Relaxed point defects in Ca6Sn2NF (Fm-3m)

Each is one defect in a periodic cell, named by the atoms that it adds and removes. Nearby atoms may have rearranged, and its site needn't be the most stable one. Unless it was free, the lattice is the bulk crystal's, which may come from another functional.

Ca in place of one N atom (Ca31F5N4Sn10, charge +3), loosely relaxed in r2SCAN:
50
Lattice="0 9.7804 0 -9.7804 4.8902 -4.8902 -4.8902 4.8902 9.7804" pbc="T T T"
F -9.774 9.779 -4.727
Ca -9.769 7.459 -4.489
Ca -9.768 12.1 -4.502
Sn -7.367 7.326 -2.397
Sn -7.37 12.233 -2.397
Ca -5.012 4.892 -2.335
Ca -9.77 14.664 -2.343
Ca -9.819 9.786 -2.211
N -4.924 4.887 0.034
Ca -2.576 4.886 -0.007
Ca -4.94 7.231 0.017
Ca -7.431 9.777 0.04
F -4.857 9.776 -0.003
Ca -2.431 9.781 -0.031
Ca -4.944 12.323 0.014
F -9.758 14.668 0.021
Ca -7.263 4.89 0.064
Ca -9.752 7.412 0.085
Ca -12.121 9.781 0.125
N -9.788 9.779 0.098
Ca -9.748 12.147 0.089
Ca -4.877 4.881 2.319
Ca -9.708 9.777 2.425
Sn -2.423 2.422 2.467
Sn -7.319 7.331 2.468
Sn -2.424 7.353 2.464
Ca -4.884 9.778 2.45
Sn -7.32 12.224 2.47
Sn -12.027 12.371 2.51
Sn -12.036 16.968 2.508
Ca -9.658 14.675 2.605
Ca -4.878 7.495 4.564
Ca -4.879 12.05 4.568
Ca -12.233 9.787 4.842
N -4.879 9.775 4.835
Ca -9.757 7.244 4.939
F -9.842 9.781 4.894
Ca -7.246 9.775 4.906
Ca -2.517 9.774 4.946
Ca -9.745 12.316 4.936
Ca -12.09 14.667 4.921
N -9.733 14.671 4.972
Ca -7.404 14.675 5.003
F -4.878 4.915 5.367
Ca -4.89 9.78 7.212
Ca -9.824 14.666 7.294
Ca -4.898 6.245 7.357
Sn -7.53 7.488 7.374
Sn -7.516 12.075 7.374
Ca -4.89 13.334 7.352

Ca in place of one N atom (Ca31F5N4Sn10, charge +5), loosely relaxed in r2SCAN:
50
Lattice="0 9.7804 0 -9.7804 4.8902 -4.8902 -4.8902 4.8902 9.7804" pbc="T T T"
Ca -9.779 7.585 -4.857
F -9.782 9.761 -4.874
Ca -9.792 11.932 -4.861
Sn -7.428 12.352 -2.556
Sn -7.419 7.22 -2.544
Ca -4.837 4.889 -2.314
Ca -9.736 9.77 -2.294
Ca -9.806 14.685 -2.102
Ca -12.082 9.791 -0.08
F -5.057 9.786 -0.056
N -4.906 4.89 -0.009
Ca -2.588 4.872 0.03
Ca -4.976 7.227 -0.004
N -9.778 9.78 0.022
Ca -7.447 9.765 -0.006
Ca -2.792 9.795 0.045
Ca -5.001 12.334 -0.01
Ca -7.254 4.902 0.077
Ca -9.801 7.447 0.13
Ca -9.776 12.117 0.109
F -9.843 14.672 0.169
Ca -4.902 4.885 2.315
Sn -2.361 2.347 2.36
Sn -7.339 7.339 2.44
Sn -2.343 7.442 2.35
Ca -9.687 9.789 2.365
Sn -7.334 12.224 2.44
Ca -4.997 9.787 2.528
Sn -12.331 12.107 2.549
Ca -9.78 14.662 2.561
Sn -12.331 17.235 2.559
F -4.827 4.898 4.677
Ca -4.887 7.454 4.752
Ca -4.875 12.112 4.774
Ca -7.418 14.673 4.777
Ca -9.682 7.226 4.889
Ca -11.85 9.789 4.906
Ca -7.215 9.785 4.905
N -4.887 9.782 4.873
Ca -9.669 12.34 4.898
Ca -12.078 14.668 4.875
N -9.757 14.671 4.891
F -9.593 9.783 4.967
Ca -2.581 9.774 4.958
Ca -4.875 4.903 6.906
Ca -4.918 9.769 7.2
Ca -9.793 14.675 7.212
Sn -7.227 7.201 7.45
Sn -7.219 12.356 7.451
Ca -4.853 4.843 9.644

Ca in place of one N atom (Ca31F5N4Sn10, charge -1, atomic moments summing to 1.5 μB), relaxed in r2SCAN:
50
Lattice="0 9.7804 0 -9.7804 4.8902 -4.8902 -4.8902 4.8902 9.7804" pbc="T T T"
F -9.742 9.719 -4.87
Sn -7.34 7.301 -2.446
Ca -9.683 9.777 -2.367
Sn -7.347 12.213 -2.435
Ca -9.695 14.651 -2.418
Ca -5.003 4.744 -2.319
Ca -12.019 9.839 -0.182
Ca -4.704 7.277 -0.069
Ca -0.012 2.398 0.008
Ca -2.549 4.817 0.014
N -4.91 4.879 0.039
Ca -9.786 7.435 0.034
Ca -7.401 9.73 0.024
N -9.712 9.795 -0.01
Ca -9.704 12.162 0.015
F -9.74 14.701 -0.006
Ca -7.234 5.02 0.075
Ca -5.036 12.345 0.073
F -5.07 9.967 0.314
Ca -2.675 10.101 0.654
Ca -9.769 9.779 2.346
Ca -4.849 4.926 2.37
Sn -2.345 7.399 2.424
Sn -12.071 12.33 2.442
Sn -12.185 17.089 2.449
Sn -7.321 7.332 2.463
Sn -7.361 12.269 2.495
Ca -9.748 14.67 2.546
Sn -2.426 2.58 2.571
Ca -5.112 9.878 2.651
F -4.598 5.09 4.723
Ca -4.757 7.452 4.804
F -9.825 9.65 4.804
Ca -9.845 7.197 4.873
Ca -7.289 9.538 4.921
Ca -12.181 9.783 4.888
N -4.893 9.755 4.927
Ca -2.534 9.865 4.877
Ca -9.672 12.285 4.916
Ca -12.091 14.576 4.879
N -9.755 14.651 4.917
Ca -7.383 14.752 4.86
Ca -14.539 17.082 4.914
Ca -5.041 12.152 5.081
Ca -4.232 5.126 7.107
Sn -7.56 11.581 7.143
Ca -4.887 9.698 7.255
Ca -9.804 14.677 7.28
Sn -7.293 7.229 7.421
Ca -6.59 14.01 8.112

Ca in place of one N atom (Ca31F5N4Sn10, charge -3), relaxed in r2SCAN:
50
Lattice="0 9.7804 0 -9.7804 4.8902 -4.8902 -4.8902 4.8902 9.7804" pbc="T T T"
F -9.781 9.75 -4.881
Ca -9.768 12.042 -4.862
Sn -7.332 7.328 -2.474
Sn -7.337 12.238 -2.471
Ca -4.876 4.9 -2.349
Ca -9.75 9.761 -2.348
Ca -9.833 14.657 -2.296
Ca -12.132 9.777 -0.059
Ca -7.248 4.891 0.007
N -4.9 4.891 0.004
Ca -2.561 4.874 -0.012
Ca -4.938 7.245 0.016
Ca -9.794 7.426 0.021
N -9.779 9.776 -0.014
Ca -7.416 9.783 -0.029
Ca -2.658 9.805 0.016
Ca -9.796 12.13 0.005
Ca -4.946 12.319 0.002
F -5.009 9.763 0.111
F -9.76 14.687 0.083
Ca -9.735 9.788 2.33
Ca -4.888 4.894 2.372
Sn -7.332 7.338 2.443
Sn -2.465 7.331 2.449
Sn -12.192 12.236 2.42
Sn -7.328 12.234 2.439
Sn -12.219 17.125 2.439
Sn -2.458 2.448 2.46
Ca -9.775 14.668 2.516
Ca -4.932 9.783 2.562
F -4.905 4.89 4.797
F -9.663 9.805 4.789
Ca -9.736 7.241 4.883
Ca -4.859 7.433 4.864
Ca -12.018 9.792 4.884
Ca -7.25 9.771 4.92
N -4.887 9.784 4.906
Ca -2.532 9.795 4.936
Ca -4.874 12.136 4.871
Ca -9.707 12.317 4.873
Ca -12.102 14.66 4.9
N -9.764 14.668 4.886
Ca -7.416 14.684 4.872
Ca -4.833 4.916 7.161
Ca -4.91 9.779 7.241
Ca -9.782 14.664 7.24
Sn -7.331 7.329 7.352
Sn -7.302 12.254 7.376
Ca -4.902 14.61 9.75
Ca -4.888 7.45 9.759

Ca in place of one N atom (Ca31F5N4Sn10, charge +2, atomic moments summing to 0.4 μB), loosely relaxed in r2SCAN:
50
Lattice="0 9.7804 0 -9.7804 4.8902 -4.8902 -4.8902 4.8902 9.7804" pbc="T T T"
Ca -9.733 7.346 -4.827
F -9.735 9.733 -4.786
Ca -9.634 12.061 -4.422
Sn -7.345 7.296 -2.424
Sn -7.294 12.189 -2.362
Ca -5.022 4.785 -2.313
Ca -9.641 9.628 -2.29
Ca -9.74 14.741 -2.345
Ca -12.053 9.791 -0.239
N -4.915 4.859 0.04
Ca -2.561 4.855 0.017
Ca -4.866 7.226 0.023
N -9.749 9.77 0.026
Ca -9.745 12.143 0.019
Ca -4.962 12.316 0.041
F -9.764 14.733 0.039
Ca -7.254 4.926 0.081
Ca -9.779 7.427 0.135
Ca -7.406 9.757 0.08
F -4.9 9.796 0.089
Ca -2.543 9.953 0.383
Ca -4.904 4.873 2.364
Sn -2.389 7.403 2.444
Ca -9.82 9.822 2.376
Sn -2.412 2.464 2.511
Sn -7.355 7.364 2.464
Sn -7.343 12.256 2.483
Sn -11.981 12.509 2.477
Sn -12.398 17.261 2.527
Ca -4.999 9.945 2.574
Ca -9.659 14.71 2.591
Ca -4.91 7.538 4.605
F -4.664 5.155 4.698
Ca -9.712 7.235 4.94
Ca -12.216 9.739 4.935
F -9.843 9.697 4.857
Ca -7.295 9.77 4.886
N -4.92 9.835 4.895
Ca -2.557 9.837 4.943
Ca -9.778 12.313 4.905
Ca -12.056 14.693 4.897
Ca -4.93 12.196 4.966
N -9.729 14.69 4.957
Ca -7.361 14.655 4.978
Ca -4.255 5.635 6.979
Ca -4.928 9.752 7.247
Sn -7.712 11.801 7.235
Ca -9.748 14.626 7.302
Sn -7.193 7.154 7.449
Ca -5.781 13.609 8.037

Ca in place of one N atom (Ca31F5N4Sn10, charge +4, atomic moments summing to 0.3 μB), loosely relaxed in r2SCAN:
50
Lattice="0 9.7804 0 -9.7804 4.8902 -4.8902 -4.8902 4.8902 9.7804" pbc="T T T"
Ca -9.802 7.395 -4.763
F -9.825 9.724 -4.785
Sn -7.446 12.321 -2.576
Sn -7.295 7.456 -2.328
Ca -9.734 9.691 -2.257
Ca -9.841 14.654 -2.328
Ca -4.724 5.073 -2.247
Ca -7.243 4.948 0.007
Ca -9.73 7.391 0.045
Ca -12.138 9.744 -0.019
N -9.79 9.76 0.048
F -4.917 9.846 0.018
Ca -9.77 12.091 0.023
Ca -5.011 12.363 -0.05
F -9.726 14.558 -0.021
Ca -2.586 4.798 0.141
N -4.9 4.928 0.052
Ca -4.898 7.29 0.147
Ca -7.432 9.759 0.086
Ca -2.562 9.859 0.112
Ca -0.306 7.123 0.384
Sn -11.922 16.644 2.195
Sn -2.417 2.402 2.446
Ca -4.939 4.832 2.378
Sn -7.353 7.362 2.443
Ca -9.797 9.747 2.395
Sn -7.36 12.223 2.438
Sn -2.475 7.349 2.521
Ca -4.97 9.93 2.534
Ca -9.726 14.545 2.484
Sn -12.417 11.919 2.604
Ca -13.506 8.78 3.349
Ca -4.907 7.482 4.64
Ca -7.472 14.718 4.689
F -5.002 4.999 4.836
Ca -2.565 9.693 4.838
Ca -9.824 7.253 4.853
Ca -7.253 9.763 4.872
N -4.912 9.797 4.88
Ca -4.875 12.141 4.942
Ca -9.649 12.36 4.906
Ca -12.118 14.661 4.855
N -9.779 14.664 4.87
F -9.716 9.904 5.009
Ca -11.988 10.134 5.429
Ca -5.533 5.547 7.06
Ca -4.91 9.738 7.231
Ca -9.769 14.712 7.227
Sn -7.556 7.572 7.382
Sn -7.1 12.449 7.493

Ca in place of one N atom (Ca31F5N4Sn10, charge -2, atomic moments summing to 0.4 μB), relaxed in r2SCAN:
50
Lattice="0 9.7804 0 -9.7804 4.8902 -4.8902 -4.8902 4.8902 9.7804" pbc="T T T"
Ca -8.144 13.878 -3.351
Sn -7.427 7.19 -2.562
Ca -4.914 4.895 -2.416
Ca -9.784 9.695 -2.377
Ca -10.336 15.048 -2.274
Sn -7.104 11.55 -2.242
Ca -9.664 12.181 -0.235
Ca -2.603 4.84 -0.012
Ca -7.316 4.944 -0.019
N -4.937 4.881 -0.037
Ca -4.861 7.207 0.008
Ca -7.399 9.57 0.003
Ca -2.477 9.733 0.001
N -9.793 9.779 -0.041
Ca -12.155 9.875 -0.022
Ca -4.967 12.293 -0.034
Ca -9.924 7.481 0.131
F -4.851 9.647 0.077
F -10.034 14.891 0.155
Ca -9.627 9.932 2.243
Ca -4.953 4.892 2.326
Sn -12.237 12.39 2.277
Sn -2.616 2.571 2.438
Sn -7.361 7.34 2.415
Sn -2.47 7.343 2.428
Sn -7.319 12.27 2.374
Ca -4.898 9.789 2.526
Ca -9.819 14.719 2.512
Sn -12.324 17.206 2.504
Ca -12.022 10.227 4.303
F -9.592 9.99 4.6
Ca -4.872 7.445 4.839
Ca -9.581 12.364 4.821
N -9.761 14.672 4.845
Ca -7.433 14.828 4.837
F -4.929 4.922 4.878
Ca -7.27 9.742 4.854
N -4.951 9.808 4.88
Ca -4.966 12.175 4.865
Ca -12.127 14.587 4.868
Ca -9.975 7.295 4.951
Ca -2.632 9.856 5.009
Ca -4.976 9.77 7.226
Ca -9.681 14.532 7.21
Ca -4.948 4.877 7.315
Sn -7.342 7.317 7.318
Sn -7.34 12.218 7.291
Ca -4.957 7.322 9.73
F -4.942 9.725 9.739
Ca -5.095 12.166 9.659

Ca in place of one Sn atom (Ca31F5N5Sn9, charge +2, atomic moments summing to 0.6 μB), loosely relaxed in r2SCAN:
50
Lattice="0 9.7804 0 -9.7804 4.8902 -4.8902 -4.8902 4.8902 9.7804" pbc="T T T"
Sn -7.357 12.258 -2.459
Ca -9.925 14.527 -2.504
Ca -7.325 7.307 -2.419
Ca -9.925 9.937 -2.357
N -0.005 0.008 0.006
N -4.913 4.913 -0.033
Ca -2.544 4.892 -0.01
Ca -12.168 9.782 0.039
N -9.782 9.777 -0.016
Ca -2.371 9.779 0
Ca -4.833 12.321 0.041
Ca -7.269 4.743 0.107
Ca -4.807 7.275 0.108
Ca -9.91 7.4 0.078
Ca -7.402 9.918 0.093
F -4.807 9.881 0.079
Ca -9.847 12.141 0.077
F -9.883 14.568 0.094
Sn -7.339 7.326 2.347
Ca -9.784 9.773 2.348
Sn -2.389 2.45 2.441
Ca -4.867 4.884 2.359
Sn -12.271 17.121 2.412
Sn -2.486 7.329 2.48
Ca -4.85 9.792 2.541
Sn -12.25 12.22 2.52
Sn -7.306 12.229 2.461
Ca -9.785 14.663 2.526
Ca -9.722 7.252 4.807
Ca -12.313 9.635 4.761
F -9.695 9.678 4.782
Ca -7.239 9.776 4.827
Ca -9.693 12.292 4.786
Ca -7.42 14.666 4.847
Ca -12.157 14.83 4.762
F -4.904 4.888 4.883
Ca -4.902 7.423 4.884
N -4.899 9.779 4.887
Ca -2.56 9.769 4.94
Ca -4.897 12.136 4.881
N -9.803 14.667 4.894
Ca -4.945 9.791 7.233
Sn -7.317 7.33 7.285
Sn -7.417 12.227 7.32
Ca -9.692 14.812 7.258
Ca -4.944 4.865 7.399
Ca -9.664 9.638 7.375
Ca -5.013 7.245 9.639
F -4.958 9.842 9.73
Ca -4.967 12.309 9.73

Ca in place of one Sn atom (Ca31F5N5Sn9, charge +4), loosely relaxed in r2SCAN:
50
Lattice="0 9.7804 0 -9.7804 4.8902 -4.8902 -4.8902 4.8902 9.7804" pbc="T T T"
Ca -7.347 7.346 -2.458
Sn -7.348 12.227 -2.453
Ca -9.952 14.474 -2.548
Ca -4.738 4.691 -2.354
Ca -9.946 9.976 -2.327
N -4.877 4.861 0.007
Ca -2.516 4.862 0.006
N -9.801 9.807 0.02
F -4.874 9.814 0.006
Ca -2.399 9.755 -0.018
N -0.036 9.751 -0.018
F -9.796 14.633 0.018
Ca -9.949 7.449 0.125
Ca -12.181 9.808 0.072
Ca -9.848 12.17 0.096
Ca -4.808 12.279 0.063
Ca -7.221 4.697 0.159
Ca -4.753 7.214 0.17
Ca -7.44 9.965 0.156
Sn -7.343 7.336 2.28
Sn -2.298 2.437 2.442
Ca -4.82 4.859 2.392
Ca -9.804 9.806 2.383
Sn -12.289 17.125 2.406
Sn -2.488 7.335 2.511
Ca -4.852 9.775 2.538
Sn -7.281 12.229 2.478
Ca -9.778 14.696 2.492
Sn -12.239 12.229 2.6
Ca -12.365 9.582 4.723
Ca -12.145 14.862 4.721
Ca -9.728 7.279 4.784
Ca -7.246 9.788 4.834
Ca -9.637 12.337 4.751
Ca -7.404 14.693 4.807
F -4.903 4.888 4.885
Ca -4.901 7.427 4.884
F -9.776 9.748 4.859
N -4.901 9.779 4.882
Ca -2.558 9.784 4.935
Ca -4.895 12.132 4.886
N -9.784 14.697 4.855
Ca -4.948 9.777 7.229
Ca -9.642 14.866 7.205
Sn -7.315 7.333 7.254
Sn -7.506 12.22 7.324
Ca -4.981 4.856 7.377
Ca -5.046 7.213 9.599
F -4.93 9.817 9.748
Ca -4.997 12.277 9.702

Ca in place of one Sn atom (Ca31F5N5Sn9, charge -2), relaxed in r2SCAN:
50
Lattice="0 9.7804 0 -9.7804 4.8902 -4.8902 -4.8902 4.8902 9.7804" pbc="T T T"
Ca -7.339 7.353 -2.456
Sn -7.338 12.224 -2.451
Ca -9.838 14.602 -2.523
Ca -4.83 4.83 -2.379
Ca -9.839 9.845 -2.356
Ca -7.245 4.827 0.036
N -4.862 4.874 0.008
Ca -2.526 4.892 -0.012
Ca -12.158 9.811 0.011
N -9.802 9.783 0.018
Ca -7.414 9.834 0.046
Ca -2.359 9.788 -0.006
Ca -9.817 12.139 0.02
Ca -4.852 12.307 0.017
Ca -4.823 7.253 0.053
Ca -9.869 7.413 0.056
F -4.78 9.882 0.099
F -9.882 14.572 0.088
Ca -4.869 4.869 2.355
Sn -2.46 7.335 2.433
Ca -9.782 9.781 2.36
Sn -12.236 12.224 2.388
Sn -7.328 12.221 2.431
Sn -12.222 17.119 2.427
Sn -2.495 2.456 2.481
Sn -7.325 7.337 2.482
Ca -4.864 9.806 2.532
Ca -9.775 14.667 2.521
Ca -12.313 9.708 4.84
F -9.676 9.686 4.795
Ca -9.682 12.304 4.812
Ca -12.139 14.725 4.83
F -4.889 4.897 4.882
Ca -9.741 7.246 4.86
Ca -4.892 7.417 4.882
Ca -2.544 9.748 4.91
Ca -7.235 9.752 4.852
N -4.889 9.774 4.885
Ca -4.89 12.135 4.884
N -9.751 14.673 4.862
Ca -7.397 14.695 4.859
Ca -4.919 9.804 7.235
Ca -9.712 14.732 7.235
Sn -7.321 7.339 7.326
Sn -7.283 12.238 7.286
Ca -4.909 4.873 7.411
Ca -4.955 7.254 9.712
F -5.006 9.887 9.66
Ca -4.925 12.305 9.74
N -4.912 14.654 9.762

Ca in place of one Sn atom (Ca31F5N5Sn9, charge +3, atomic moments summing to 0.3 μB), relaxed in r2SCAN:
50
Lattice="0 9.7804 0 -9.7804 4.8902 -4.8902 -4.8902 4.8902 9.7804" pbc="T T T"
Ca -7.345 7.329 -2.454
Sn -7.347 12.227 -2.466
Ca -9.904 14.523 -2.518
Ca -4.757 4.718 -2.368
Ca -9.938 9.96 -2.341
N -4.895 4.885 -0.016
Ca -2.529 4.884 0.009
N -9.789 9.79 -0.001
Ca -2.391 9.766 0.005
N -0.028 9.762 -0.012
Ca -7.256 4.736 0.097
Ca -4.795 7.249 0.114
Ca -9.907 7.413 0.071
Ca -12.171 9.777 0.055
Ca -7.412 9.93 0.102
F -4.832 9.858 0.059
Ca -9.839 12.152 0.09
Ca -4.833 12.299 0.066
F -9.849 14.593 0.06
Sn -7.343 7.329 2.321
Sn -2.361 2.45 2.434
Ca -4.86 4.884 2.371
Ca -9.779 9.771 2.364
Sn -12.274 17.118 2.403
Sn -2.482 7.337 2.502
Ca -4.859 9.78 2.538
Sn -7.307 12.228 2.46
Ca -9.777 14.688 2.504
Sn -12.236 12.217 2.583
Ca -12.354 9.601 4.744
Ca -12.141 14.848 4.738
Ca -9.723 7.273 4.808
F -9.76 9.737 4.843
Ca -7.243 9.786 4.836
Ca -9.649 12.33 4.769
Ca -7.408 14.687 4.836
F -4.902 4.889 4.883
Ca -4.899 7.424 4.888
N -4.898 9.778 4.886
Ca -2.556 9.779 4.934
Ca -4.899 12.135 4.877
N -9.785 14.687 4.868
Ca -4.944 9.787 7.235
Ca -9.676 14.821 7.237
Sn -7.323 7.331 7.274
Sn -7.439 12.22 7.32
Ca -4.973 4.854 7.384
Ca -5.034 7.222 9.624
F -4.939 9.826 9.745
Ca -4.991 12.288 9.724

Ca in place of one Sn atom (Ca31F5N5Sn9, charge +1, atomic moments summing to 0.8 μB), loosely relaxed in r2SCAN:
50
Lattice="0 9.7804 0 -9.7804 4.8902 -4.8902 -4.8902 4.8902 9.7804" pbc="T T T"
N -9.781 4.907 -4.881
Ca -7.353 7.358 -2.452
Sn -7.347 12.238 -2.452
Ca -9.887 14.549 -2.503
Ca -4.797 4.765 -2.399
Ca -9.873 9.889 -2.383
N -4.91 4.907 -0.023
Ca -2.549 4.904 -0.016
Ca -12.16 9.783 0.02
N -9.78 9.763 -0.018
Ca -2.363 9.799 0.007
Ca -4.848 12.319 0.036
Ca -7.272 4.771 0.091
Ca -4.818 7.276 0.099
Ca -9.892 7.393 0.068
Ca -7.403 9.882 0.077
F -4.796 9.887 0.092
Ca -9.831 12.131 0.053
F -9.886 14.566 0.096
Ca -9.786 9.767 2.343
Ca -4.874 4.885 2.36
Sn -7.338 7.326 2.391
Sn -12.265 17.113 2.417
Sn -2.416 2.452 2.453
Sn -2.472 7.326 2.471
Ca -4.853 9.796 2.54
Sn -12.247 12.216 2.485
Sn -7.312 12.22 2.456
Ca -9.797 14.654 2.532
Ca -9.748 7.241 4.827
Ca -12.31 9.656 4.787
F -9.696 9.677 4.782
Ca -7.243 9.763 4.832
Ca -9.694 12.285 4.803
Ca -12.179 14.776 4.801
F -4.903 4.892 4.882
Ca -4.902 7.422 4.882
N -4.901 9.78 4.885
Ca -2.559 9.76 4.933
Ca -4.9 12.139 4.885
N -9.803 14.655 4.896
Ca -7.423 14.67 4.852
Ca -4.95 9.796 7.229
Sn -7.324 7.326 7.296
Sn -7.391 12.235 7.317
Ca -9.707 14.78 7.26
Ca -4.93 4.887 7.406
Ca -4.978 7.277 9.677
F -5.007 9.887 9.678
Ca -4.956 12.32 9.729

Ca in place of one Sn atom (Ca31F5N5Sn9, charge -1, atomic moments summing to 0.3 μB), loosely relaxed in r2SCAN:
50
Lattice="0 9.7804 0 -9.7804 4.8902 -4.8902 -4.8902 4.8902 9.7804" pbc="T T T"
Ca -7.33 7.359 -2.467
Sn -7.328 12.214 -2.454
Ca -9.831 14.565 -2.508
Ca -4.841 4.816 -2.402
Ca -9.822 9.844 -2.355
Ca -7.268 4.808 0.016
N -4.891 4.894 -0.021
Ca -2.537 4.897 -0.02
Ca -12.161 9.801 0.013
N -9.804 9.79 0.015
Ca -2.355 9.79 0.001
N -0.006 9.776 -0.004
Ca -7.418 9.856 0.047
Ca -9.832 12.14 0.037
Ca -4.851 12.311 0.018
Ca -4.825 7.265 0.054
Ca -9.885 7.414 0.079
F -4.786 9.874 0.088
F -9.888 14.571 0.094
Ca -4.879 4.882 2.345
Sn -7.325 7.335 2.43
Sn -2.454 7.33 2.443
Ca -9.789 9.778 2.359
Sn -12.235 12.222 2.446
Sn -7.317 12.223 2.436
Sn -12.233 17.108 2.432
Sn -2.449 2.456 2.463
Ca -4.857 9.802 2.529
Ca -9.776 14.665 2.521
Ca -9.721 7.249 4.841
Ca -12.303 9.664 4.843
F -9.67 9.684 4.791
Ca -7.229 9.758 4.847
Ca -9.669 12.304 4.807
F -4.89 4.9 4.881
Ca -4.891 7.423 4.879
N -4.886 9.781 4.883
Ca -2.546 9.757 4.916
Ca -4.889 12.142 4.885
Ca -12.138 14.741 4.854
N -9.755 14.679 4.863
Ca -7.396 14.689 4.853
Ca -4.912 9.798 7.238
Ca -9.715 14.749 7.234
Sn -7.321 7.335 7.327
Sn -7.322 12.234 7.302
Ca -4.902 4.877 7.416
Ca -4.946 7.261 9.711
F -5.003 9.879 9.673
Ca -4.94 12.306 9.736

Ca in place of one Sn atom (Ca31F5N5Sn9, charge -3, atomic moments summing to 0.3 μB), loosely relaxed in r2SCAN:
50
Lattice="0 9.7804 0 -9.7804 4.8902 -4.8902 -4.8902 4.8902 9.7804" pbc="T T T"
Ca -7.3 7.316 -2.501
Ca -9.831 14.622 -2.53
Ca -4.843 4.835 -2.385
Sn -7.337 12.23 -2.448
Ca -9.841 9.83 -2.344
Ca -7.25 4.828 0.035
N -4.871 4.874 0.005
Ca -2.531 4.902 -0.016
Ca -4.833 7.254 0.042
Ca -9.847 7.427 0.033
Ca -12.167 9.812 0.026
N -9.824 9.807 0.032
Ca -7.419 9.788 -0.015
Ca -2.369 9.776 0.001
Ca -9.821 12.148 0.022
Ca -4.859 12.307 0.019
F -4.777 9.883 0.106
F -9.877 14.581 0.084
Ca -4.863 4.87 2.349
Sn -2.458 7.337 2.433
Ca -9.779 9.78 2.36
Sn -12.233 12.224 2.414
Sn -7.329 12.211 2.432
Sn -12.215 17.12 2.434
Sn -2.498 2.461 2.478
Sn -7.319 7.326 2.469
Ca -4.875 9.804 2.532
Ca -9.785 14.669 2.518
F -9.645 9.665 4.776
Ca -9.688 12.3 4.834
Ca -12.144 14.734 4.845
F -4.892 4.899 4.884
Ca -9.738 7.251 4.855
Ca -4.885 7.419 4.885
Ca -7.23 9.746 4.858
Ca -12.312 9.764 4.888
N -4.886 9.775 4.885
Ca -2.537 9.757 4.907
Ca -4.891 12.136 4.888
N -9.755 14.683 4.86
Ca -7.399 14.691 4.85
Ca -4.904 9.8 7.241
Ca -9.711 14.727 7.234
Sn -7.32 7.34 7.319
Sn -7.28 12.234 7.291
Ca -4.906 4.867 7.415
Ca -4.97 7.243 9.737
F -5.007 9.886 9.664
Ca -4.925 12.302 9.743
N -4.933 14.645 9.753

One Sn vacancy (Ca72F12N12Sn23, charge +3, atomic moments summing to 0.3 μB), relaxed in r2SCAN:
119
Lattice="-9.7804 0 -9.7804 -9.7804 9.7804 0 9.7804 9.7804 -9.7804" pbc="T T T"
Ca -0.103 9.68 -17.211
Ca -4.879 14.684 -17.206
Sn -2.353 12.227 -17.119
Sn -7.333 17.208 -17.123
Ca -4.891 9.776 -17.032
Ca -9.783 14.674 -17.032
Ca -4.897 7.425 -14.68
Ca -7.251 9.784 -14.675
N -4.89 9.787 -14.677
Ca -2.539 9.766 -14.654
F 0.014 9.795 -14.688
N 4.888 9.777 -14.667
Ca -4.89 12.141 -14.667
Ca -9.775 12.313 -14.676
Ca -12.139 14.665 -14.681
N -9.774 14.672 -14.677
Ca -7.418 14.678 -14.664
F -4.888 14.672 -14.675
N -0.005 14.667 -14.666
Ca -9.797 17.021 -14.653
Ca 2.539 9.686 -14.574
Ca -0.102 12.319 -14.571
Ca -2.386 14.684 -14.636
Ca -4.874 17.178 -14.635
Ca 4.907 9.744 -12.287
Ca -4.896 9.791 -12.314
Sn 2.451 12.228 -12.317
Ca -9.77 14.664 -12.314
Ca -0.037 14.684 -12.286
Ca -4.855 4.926 -12.17
Sn -12.224 7.333 -12.224
Sn -7.335 7.34 -12.231
Sn -2.438 7.341 -12.232
Sn -12.221 12.23 -12.233
Sn -7.336 12.223 -12.224
Sn -2.452 12.231 -12.22
Sn -7.332 17.113 -12.222
Sn -2.451 17.108 -12.22
Sn -7.339 2.443 -12.132
Ca -9.775 9.789 -12.15
Ca -0.017 9.765 -12.132
Ca -4.908 14.653 -12.124
Ca -9.879 2.345 -9.872
Ca -4.786 2.552 -9.884
Ca -7.231 4.99 -9.881
Ca -17.216 9.686 -9.872
Ca -12.308 4.903 -9.793
F -9.764 4.874 -9.764
N -4.881 4.899 -9.788
Ca -2.498 4.925 -9.816
F -0.002 4.886 -9.776
Ca -14.653 7.251 -9.796
Ca -4.854 7.279 -9.817
Ca -9.789 7.427 -9.803
Ca 0.009 7.425 -9.776
Ca 7.393 9.746 -9.797
F -14.686 9.799 -9.764
Ca -12.136 9.777 -9.802
N -9.783 9.778 -9.778
Ca -7.423 9.77 -9.788
F -4.895 9.778 -9.776
Ca -2.358 9.791 -9.776
N 0.007 9.787 -9.782
Ca 2.362 9.775 -9.784
F 4.892 9.784 -9.782
N 9.775 9.776 -9.78
Ca -9.783 12.137 -9.786
Ca -0.003 12.141 -9.782
Ca -4.903 12.302 -9.771
Ca 4.898 12.317 -9.79
Ca -7.261 14.663 -9.774
N -4.903 14.657 -9.768
Ca -2.545 14.652 -9.761
F 0.004 14.672 -9.782
Ca 2.535 14.686 -9.794
Ca -4.908 17.013 -9.764
Ca -0.04 17.177 -9.798
Ca -4.784 4.995 -7.44
Ca -9.791 9.768 -7.423
Ca 0.004 9.782 -7.422
Sn 2.472 12.254 -7.366
Ca -4.898 14.663 -7.411
Sn -2.536 2.443 -7.331
Sn -7.334 7.243 -7.326
Sn -12.229 7.336 -7.327
Sn -2.44 7.343 -7.339
Sn 2.444 7.334 -7.332
Sn -7.366 12.196 -7.305
Sn -2.445 12.223 -7.333
Sn -2.453 17.112 -7.34
Ca -0.004 4.898 -7.247
Ca -9.876 4.979 -7.236
Ca -14.58 9.689 -7.236
Ca -4.886 9.775 -7.247
Ca -0.01 2.533 -4.882
F -4.905 4.873 -4.907
Ca -2.355 4.91 -4.885
N -0.002 4.887 -4.888
Ca 2.358 4.898 -4.882
F 4.885 4.885 -4.888
Ca -9.807 7.259 -4.865
Ca 0.009 7.258 -4.897
Ca -4.868 7.428 -4.882
Ca -12.298 9.757 -4.865
F -9.787 9.775 -4.885
Ca -7.251 9.768 -4.879
N -4.893 9.778 -4.887
Ca -2.52 9.788 -4.897
F 0.004 9.786 -4.894
Ca -4.885 12.137 -4.885
Ca -4.796 2.346 -4.794
Ca -7.435 4.98 -4.793
Ca -0.006 4.911 -2.536
Ca -4.869 9.776 -2.535
Sn -2.448 2.437 -2.444
Ca -4.875 4.905 -2.361
Sn -7.345 7.335 -2.444
Ca -9.809 9.756 -2.373
N -4.885 4.894 -0.004
